Relaxed structures: Fm-3m Cu(111) on I4/mmm SrGa4(103)

7 cells of Cu(111) on 1 of SrGa4(103), with [1-21] along [010]; the film is strained by +0.8% and −4.0% in the plane and +1.2% along its normal. The learned potential PET-MAD placed the film on the substrate, for up to three pairs of terminations. DFT then relaxed up to 6 Å on each side of the interface, with the rest of the substrate held and the rest of the film rigid, and the same atoms of each slab alone.

The interface (42 Cu, 20 Ga and 5 Sr atoms), relaxed in r2SCAN+rVV10:
67
Lattice="4.4052 0 0 -2.2026 8.484 0 0 0 38.4" pbc="T T F"
Ga 2.208 0.809 7.013
Ga -0.003 6.756 7.155
Sr 0.001 3.232 7.64
Ga 2.203 5.765 8.038
Ga 2.207 8.368 8.405
Ga 2.202 1.47 9.692
Ga 2.204 4.132 10.022
Sr 0 6.674 10.533
Ga -0.002 0.705 10.918
Ga -0.001 3.269 11.159
Ga 2.203 5.006 12.547
Ga 2.203 7.607 12.829
Sr 2.203 1.622 13.238
Ga 0 4.121 13.646
Ga 0 6.722 13.928
Ga 2.202 8.466 15.298
Ga 0.006 2.635 15.67
Sr 2.193 5.108 15.961
Ga 0.007 7.554 16.423
Ga 2.212 1.712 16.619
Ga 0.007 3.603 18.251
Sr 0.003 0.193 18.52
Ga -0.056 6.348 18.736
Ga 2.227 2.468 19.121
Ga 2.153 5.167 19.149
Cu 0.611 2.639 21.014
Cu 0.653 5.093 21.15
Cu -1.508 6.337 21.139
Cu 0.664 7.504 21.063
Cu 2.86 1.401 21.197
Cu 2.846 3.862 21.167
Cu 0.692 0.243 21.317
Cu -0.139 1.474 23.243
Cu 2.042 2.657 23.213
Cu -0.135 3.875 23.184
Cu 2.067 5.09 23.21
Cu -0.134 6.299 23.224
Cu 2.054 7.504 23.231
Cu 2.094 0.223 23.286
Cu 3.479 0.25 25.315
Cu 1.266 1.461 25.304
Cu 3.467 2.679 25.29
Cu 1.265 3.888 25.286
Cu -0.937 5.095 25.288
Cu 1.266 6.309 25.294
Cu -0.94 7.515 25.305
Cu 0.469 0.26 27.372
Cu 2.672 1.472 27.372
Cu 0.469 2.684 27.372
Cu 2.672 3.896 27.372
Cu 0.469 5.108 27.372
Cu 2.672 6.32 27.372
Cu 0.469 7.532 27.372
Cu 1.903 0.254 29.422
Cu -0.3 1.466 29.422
Cu 1.902 2.678 29.422
Cu -0.3 3.89 29.422
Cu 1.903 5.102 29.422
Cu -0.3 6.314 29.422
Cu 1.903 7.526 29.422
Cu 3.339 0.254 31.472
Cu 1.136 1.466 31.472
Cu 3.339 2.678 31.472
Cu 1.136 3.89 31.472
Cu -1.067 5.102 31.472
Cu 1.136 6.314 31.472
Cu -1.067 7.526 31.472

The slab of I4/mmm SrGa4(103) alone (20 Ga and 5 Sr atoms), relaxed in r2SCAN+rVV10:
25
Lattice="4.4052 0 0 -2.2026 8.484 0 0 0 25.6" pbc="T T F"
Ga 2.208 0.809 6.568
Ga -0.003 6.756 6.71
Sr 0.001 3.232 7.195
Ga 2.203 5.765 7.592
Ga 2.207 8.368 7.959
Ga 2.202 1.47 9.247
Ga 2.204 4.132 9.576
Sr 0 6.674 10.087
Ga -0.002 0.705 10.472
Ga -0.001 3.269 10.713
Ga 2.203 5.006 12.101
Ga 2.203 7.607 12.384
Sr 2.203 1.622 12.792
Ga 0 4.121 13.2
Ga 0 6.722 13.483
Ga 2.214 8.425 14.915
Ga -0.034 2.522 15.131
Sr 2.205 5.083 15.492
Ga 0.017 7.608 16.085
Ga 2.187 1.778 16.416
Ga 0.041 3.354 17.653
Ga 0.007 5.956 18.04
Sr -2.182 8.461 18.44
Ga 2.206 4.923 18.886
Ga 2.261 2.375 19.107

The strained slab of Fm-3m Cu(111) alone (42 Cu atoms), relaxed in r2SCAN+rVV10:
42
Lattice="4.4052 0 0 -2.2026 8.484 0 0 0 24" pbc="T T F"
Cu 0.657 0.204 6.814
Cu 2.859 1.417 6.814
Cu 0.657 2.629 6.814
Cu 2.86 3.84 6.814
Cu 0.657 5.053 6.814
Cu -1.545 6.264 6.814
Cu 0.657 7.477 6.814
Cu 2.08 0.211 8.877
Cu -0.123 1.423 8.876
Cu 2.08 2.635 8.876
Cu -0.123 3.847 8.877
Cu 2.08 5.059 8.877
Cu -0.123 6.271 8.876
Cu 2.08 7.483 8.877
Cu 3.498 0.22 10.949
Cu 1.296 1.432 10.949
Cu 3.498 2.644 10.949
Cu 1.296 3.856 10.949
Cu -0.907 5.068 10.95
Cu 1.296 6.28 10.949
Cu -0.907 7.492 10.95
Cu 0.504 0.231 13.027
Cu 2.707 1.443 13.027
Cu 0.504 2.655 13.027
Cu 2.707 3.867 13.027
Cu 0.504 5.079 13.027
Cu 2.707 6.291 13.027
Cu 0.504 7.503 13.027
Cu 1.938 0.225 15.077
Cu -0.265 1.437 15.077
Cu 1.938 2.649 15.077
Cu -0.265 3.861 15.077
Cu 1.938 5.073 15.077
Cu -0.265 6.285 15.077
Cu 1.938 7.497 15.077
Cu 3.374 0.225 17.127
Cu 1.171 1.437 17.127
Cu 3.374 2.649 17.127
Cu 1.171 3.861 17.127
Cu -1.032 5.073 17.127
Cu 1.171 6.285 17.127
Cu -1.032 7.497 17.127
